Relaxed point defects in TiTa3Si2 (F222)

Each is one defect in a periodic cell, named by the atoms that it adds and removes. Nearby atoms may have rearranged, and its site needn't be the most stable one. Unless it was free, the lattice is the bulk crystal's, which may come from another functional.

One Ti vacancy (Si16Ta24Ti7), relaxed in r2SCAN:
47
Lattice="0 -4.3298 8.7735 -5.0202 8.6596 0 0 -17.3192 0" pbc="T T T"
Ti -2.499 -10.131 0.015
Ti -0.001 -5.825 0.001
Ti -5.018 5.811 0.006
Ti -2.609 -7.159 0.057
Ta -2.525 -12.969 1.429
Ta -5.003 -8.701 1.407
Ta -2.474 -4.32 1.408
Ta -5.015 -0.004 1.407
Si -1.201 -15.159 2.11
Si -4.989 -4.368 2.086
Si -2.502 0.012 2.141
Si -3.757 -10.827 2.203
Si -2.506 -8.668 2.18
Si -1.246 -6.498 2.179
Si -3.76 -2.166 2.174
Si -5.011 4.324 2.167
Ta -1.231 -10.851 3
Ta -3.743 -6.501 3.042
Ta -1.259 -2.162 2.986
Ta -3.735 2.168 2.999
Ta -1.264 -13.689 4.329
Ta -1.247 -16.606 4.376
Ta -3.761 -12.29 4.402
Ta -3.763 -9.364 4.444
Ta -1.245 -7.966 4.388
Ta -1.262 -5.031 4.378
Ta -3.791 -3.622 4.386
Ta -3.756 -0.695 4.392
Ta -1.28 -2.173 5.729
Ta -1.279 -10.819 5.778
Ta -3.784 -6.516 5.781
Ta -3.765 2.162 5.782
Si -1.26 -15.149 6.584
Si -2.514 -12.982 6.626
Si -0.006 -8.665 6.617
Si -1.263 -6.499 6.588
Si -2.519 -4.333 6.602
Si -3.772 -2.162 6.598
Si -0.036 -17.357 6.677
Si -3.82 -10.831 6.661
Ta -2.498 -8.643 7.342
Ta -0.009 -12.986 7.368
Ta -0.014 -4.373 7.366
Ta -2.544 0.018 7.37
Ti -2.413 -2.827 8.719
Ti -0.004 -15.834 8.769
Ti -2.521 -5.797 8.76

One Ta vacancy (Si16Ta23Ti8), relaxed in r2SCAN:
47
Lattice="0 -4.3298 8.7735 -5.0202 8.6596 0 0 -17.3192 0" pbc="T T T"
Ti -2.515 -10.139 0.004
Ti -4.995 -2.863 0.003
Ti -0.02 -2.842 -0.001
Ti -2.51 1.468 0.012
Ti -2.499 -1.477 0.052
Ta -0.021 -17.32 1.39
Ta -2.511 -12.995 1.425
Ta -0.025 -8.644 1.355
Ta -2.531 -4.309 1.393
Si -2.518 -8.657 2.138
Si -1.26 -6.487 2.148
Si -1.258 -15.172 2.198
Si -3.777 -10.812 2.189
Si -5.019 -4.328 2.167
Si -0.016 -4.326 2.153
Si -3.795 -2.124 2.237
Si -2.556 0.006 2.225
Ta -1.272 -10.818 3.009
Ta -3.761 -6.497 2.995
Ta -1.264 -2.171 2.992
Ta -3.789 2.178 3.004
Ta -1.142 -8.005 4.321
Ta -1.209 -13.724 4.404
Ta -3.766 -12.298 4.383
Ta -3.764 -9.287 4.386
Ta -1.301 -5.062 4.369
Ta -3.765 -3.565 4.394
Ta -1.366 -16.666 4.452
Ta -1.242 -10.827 5.785
Ta -3.767 -6.505 5.777
Ta -1.241 -2.166 5.763
Ta -3.744 2.18 5.776
Si -3.73 -2.122 6.55
Si -1.247 -15.151 6.621
Si -2.493 -12.985 6.609
Si -3.756 -10.814 6.577
Si -5.017 -8.666 6.629
Si -1.252 -6.508 6.581
Si -2.509 -4.333 6.621
Si -4.973 0.011 6.557
Ta -2.496 -8.661 7.373
Ta -4.998 -4.316 7.379
Ta -2.481 0.019 7.431
Ta -5.017 4.331 7.353
Ti -5.019 -1.471 8.726
Ti -0.002 -18.808 8.771
Ti -2.508 -11.5 8.758

One Si vacancy (Si15Ta24Ti8), relaxed in r2SCAN:
47
Lattice="0 -4.3298 8.7735 -5.0202 8.6596 0 0 -17.3192 0" pbc="T T T"
Ti -2.51 -10.128 0.023
Ti -2.514 -7.195 0.013
Ti -2.496 1.472 -0.001
Ta -2.509 -12.99 1.39
Ta -5.016 -8.659 1.409
Ta -0.005 -8.662 1.404
Ta -2.513 -4.332 1.383
Si -0.003 -12.991 2.133
Si -5.019 4.331 2.144
Si -1.246 -15.161 2.196
Si -3.776 -10.818 2.202
Si -2.519 -8.659 2.179
Si -1.252 -6.496 2.173
Si -3.769 -2.168 2.164
Si -2.502 -0.002 2.162
Ta -1.255 -10.835 2.992
Ta -3.75 -6.474 3.02
Ta -1.273 -2.182 3.017
Ta -3.765 2.17 2.99
Ta -1.254 -16.636 4.447
Ta -1.253 -13.675 4.389
Ta -3.766 -12.303 4.392
Ta -3.773 -9.346 4.45
Ta -1.247 -7.965 4.388
Ta -1.252 -5.026 4.37
Ta -3.774 -3.634 4.369
Ta -3.773 -0.697 4.381
Ta -1.242 -10.83 5.774
Ta -3.824 -6.599 5.795
Ta -1.196 -2.059 5.793
Ta -3.777 2.171 5.771
Si -1.262 -15.165 6.599
Si -2.511 -12.991 6.626
Si -3.76 -10.812 6.601
Si -1.279 -6.497 6.586
Si -2.51 -4.328 6.575
Si -3.738 -2.16 6.587
Si -5.017 0 6.62
Ta -2.528 -8.671 7.342
Ta -2.486 0.012 7.343
Ta -5.011 -4.32 7.365
Ta -0.009 -4.339 7.369
Ti -0.01 -18.799 8.746
Ti -5.018 -7.185 8.738
Ti -0.01 -10.151 8.758
Ti -2.521 -5.801 8.761
Ti -5.008 1.493 8.764
